Relaxed structures: Im-3m Nb(110) on I4/mcm AgAuF4(100)

8 cells of Nb(110) on 1 of AgAuF4(100), with [1-1-1] along [010]; the film is strained by +4.0% and −4.9% in the plane and +1.4% along its normal. The learned potential PET-MAD placed the film on the substrate, for up to three pairs of terminations. DFT then relaxed up to 6 Å on each side of the interface, with the rest of the substrate held and the rest of the film rigid, and the same atoms of each slab alone.

The interface (Ag16Au16F64Nb40), relaxed in r2SCAN+rVV10:
136
Lattice="5.6233 0 0 0 10.8029 0 0 0 46.08" pbc="T T F"
F 4.431 1.355 6.714
F 1.191 4.026 6.717
F 1.2 6.756 6.713
F 4.446 9.42 6.717
Au 0.156 5.396 7.607
Au 5.474 10.796 7.606
Ag 2.811 2.695 7.687
Ag 2.811 8.097 7.695
F 0.91 1.361 8.514
F 4.703 4.039 8.516
F 4.717 6.763 8.515
F 0.927 9.444 8.52
F 3.752 1.381 9.568
F 1.873 4.013 9.569
F 1.869 6.78 9.57
F 3.756 9.418 9.573
Au 2.776 0 10.536
Ag 5.623 2.698 10.48
Au 2.847 5.399 10.535
Ag 0.002 8.1 10.478
F 1.805 1.383 11.503
F 3.823 4.02 11.504
F 3.82 6.782 11.502
F 1.8 9.424 11.506
F 4.64 1.384 12.405
F 0.983 4.018 12.405
F 0.983 6.785 12.405
F 4.64 9.419 12.405
Au 0 0 13.388
Ag 2.812 2.701 13.388
Au 0 5.401 13.388
Ag 2.812 8.102 13.388
F 0.983 1.384 14.371
F 4.64 4.018 14.371
F 4.64 6.785 14.371
F 0.983 9.419 14.371
F 3.795 1.384 15.216
F 1.828 4.018 15.216
F 1.828 6.785 15.216
F 3.795 9.419 15.216
Au 2.812 0 16.199
Ag 0 2.701 16.199
Au 2.812 5.401 16.199
Ag 0 8.102 16.199
F 1.828 1.384 17.183
F 3.795 4.018 17.183
F 3.795 6.785 17.183
F 1.828 9.419 17.183
F 4.64 1.384 18.028
F 0.983 4.018 18.028
F 0.983 6.785 18.028
F 4.64 9.419 18.028
Au 0 0 19.011
Ag 2.812 2.701 19.011
Au 0 5.401 19.011
Ag 2.812 8.102 19.011
F 0.983 1.384 19.994
F 4.64 4.018 19.994
F 4.64 6.785 19.994
F 0.983 9.419 19.994
F 3.795 1.384 20.839
F 1.828 4.018 20.839
F 1.828 6.785 20.839
F 3.795 9.419 20.839
Au 2.812 0 21.823
Ag 0 2.701 21.823
Au 2.812 5.401 21.823
Ag 0 8.102 21.823
F 1.828 1.384 22.806
F 3.795 4.018 22.806
F 3.795 6.785 22.806
F 1.828 9.419 22.806
F 4.958 9.737 23.503
F 0.916 3.946 23.626
F 0.887 6.759 23.767
F 4.39 1.523 23.963
Ag 3.183 8.356 24.471
Au 0.063 0.285 24.724
Au 5.514 5.271 24.66
Ag 2.645 2.843 24.855
F 1.435 9.902 25.467
F 4.462 6.635 25.617
F 4.566 3.865 25.695
F 0.764 1.659 25.922
Ag 1.012 7.742 26.102
F 4.324 9.334 26.166
F 1.613 4.257 26.444
F 2.761 7.081 27.538
Ag 5.566 2.942 27.688
Au 0.671 5.62 27.987
Au 4.847 8.454 28.039
F 0.905 0.422 28.512
F 3.75 0.412 28.53
F 2.579 2.696 28.716
F 3.459 5.105 28.683
F 2.116 9.044 28.683
Nb 2.745 7.075 29.584
Nb 1.159 1.764 30.084
Nb 4.038 1.785 30.062
Nb 2.025 4.357 30.074
Nb 4.867 4.397 30.085
Nb 0.669 9.799 30.05
Nb 3.507 9.831 30.082
Nb 5.578 7.064 30.165
Nb 1.692 8.454 32.34
Nb 5.177 0.342 32.402
Nb 2.352 0.363 32.395
Nb 0.215 3.052 32.445
Nb 3.038 3.065 32.439
Nb 0.984 5.737 32.398
Nb 3.774 5.751 32.365
Nb 4.492 8.46 32.377
Nb 1.311 1.701 34.754
Nb 4.122 1.701 34.754
Nb 2.014 4.402 34.754
Nb 4.825 4.402 34.754
Nb 2.717 7.103 34.754
Nb 5.528 7.103 34.754
Nb 0.608 9.803 34.754
Nb 3.42 9.803 34.754
Nb 2.365 0.353 37.14
Nb 5.177 0.353 37.14
Nb 0.257 3.054 37.14
Nb 3.068 3.054 37.14
Nb 0.96 5.754 37.14
Nb 3.771 5.754 37.14
Nb 1.662 8.455 37.14
Nb 4.474 8.455 37.14
Nb 1.309 1.706 39.401
Nb 4.121 1.706 39.401
Nb 2.012 4.407 39.401
Nb 4.824 4.407 39.401
Nb 2.715 7.107 39.401
Nb 5.527 7.107 39.401
Nb 0.606 9.808 39.401
Nb 3.418 9.808 39.401

The strained slab of Im-3m Nb(110) alone (Nb40), relaxed in r2SCAN+rVV10:
40
Lattice="5.6233 0 0 0 10.8029 0 0 0 22.4" pbc="T T F"
Nb 1.282 1.72 6.555
Nb 4.093 1.722 6.554
Nb 1.983 4.423 6.554
Nb 4.795 4.423 6.554
Nb 2.685 7.124 6.553
Nb 5.499 7.122 6.554
Nb 0.578 9.822 6.551
Nb 3.388 9.824 6.553
Nb 2.338 0.366 8.814
Nb 5.149 0.366 8.815
Nb 0.229 3.067 8.815
Nb 3.042 3.067 8.815
Nb 0.932 5.768 8.815
Nb 3.744 5.768 8.815
Nb 1.635 8.468 8.814
Nb 4.448 8.468 8.814
Nb 1.286 1.712 11.2
Nb 4.097 1.712 11.2
Nb 1.988 4.413 11.2
Nb 4.8 4.413 11.2
Nb 2.691 7.114 11.2
Nb 5.503 7.114 11.2
Nb 0.583 9.815 11.2
Nb 3.394 9.815 11.2
Nb 2.34 0.364 13.588
Nb 5.152 0.364 13.588
Nb 0.231 3.065 13.588
Nb 3.043 3.065 13.588
Nb 0.934 5.766 13.588
Nb 3.746 5.766 13.588
Nb 1.637 8.466 13.588
Nb 4.449 8.466 13.588
Nb 1.284 1.717 15.848
Nb 4.096 1.717 15.848
Nb 1.987 4.418 15.848
Nb 4.798 4.418 15.848
Nb 2.69 7.119 15.848
Nb 5.501 7.119 15.848
Nb 0.581 9.819 15.848
Nb 3.393 9.819 15.848
